Relaxed crystal structures

CuSiO3 (Pmma), relaxed in r2SCAN:
{"group": "Pmma", "cell": {"a": 8.789, "b": 2.839, "c": 4.673}, "sites": [["Cu", "2c", 0, 0, 0.5], ["Si", "2f", 0.25, 0.5, 0.1025], ["O", "2e", 0.25, 0, 0.9177], ["O", "4j", 0.0969, 0.5, 0.2952]]}

Cu3Co9O16 (C222), relaxed in r2SCAN:
{"group": "C222", "cell": {"a": 7.714, "b": 8.181, "c": 8.184}, "sites": [["Cu", "2a", 0, 0, 0], ["Cu", "4k", 0.25, 0.25, 0.7506], ["Co", "2c", 0.5, 0, 0.5], ["Co", "8l", 0.1254, 0.3755, 0.1252], ["Co", "8l", 0.1243, 0.1254, 0.3755], ["O", "8l", 0.1202, 0.3932, 0.8939], ["O", "8l", 0.1208, 0.1061, 0.6068], ["O", "8l", 0.1318, 0.3593, 0.3591], ["O", "8l", 0.1294, 0.144, 0.1441]]}

Cu3Co9O16 (C222), relaxed in r2SCAN+U:
{"group": "C222", "cell": {"a": 7.644, "b": 8.253, "c": 8.254}, "sites": [["Cu", "2a", 0, 0, 0], ["Cu", "4k", 0.25, 0.25, 0.7501], ["Co", "2c", 0.5, 0, 0.5], ["Co", "8l", 0.1256, 0.3754, 0.125], ["Co", "8l", 0.1242, 0.1256, 0.3747], ["O", "8l", 0.1235, 0.3942, 0.8942], ["O", "8l", 0.1244, 0.1057, 0.6057], ["O", "8l", 0.1302, 0.3574, 0.3567], ["O", "8l", 0.1257, 0.1447, 0.1441]]}
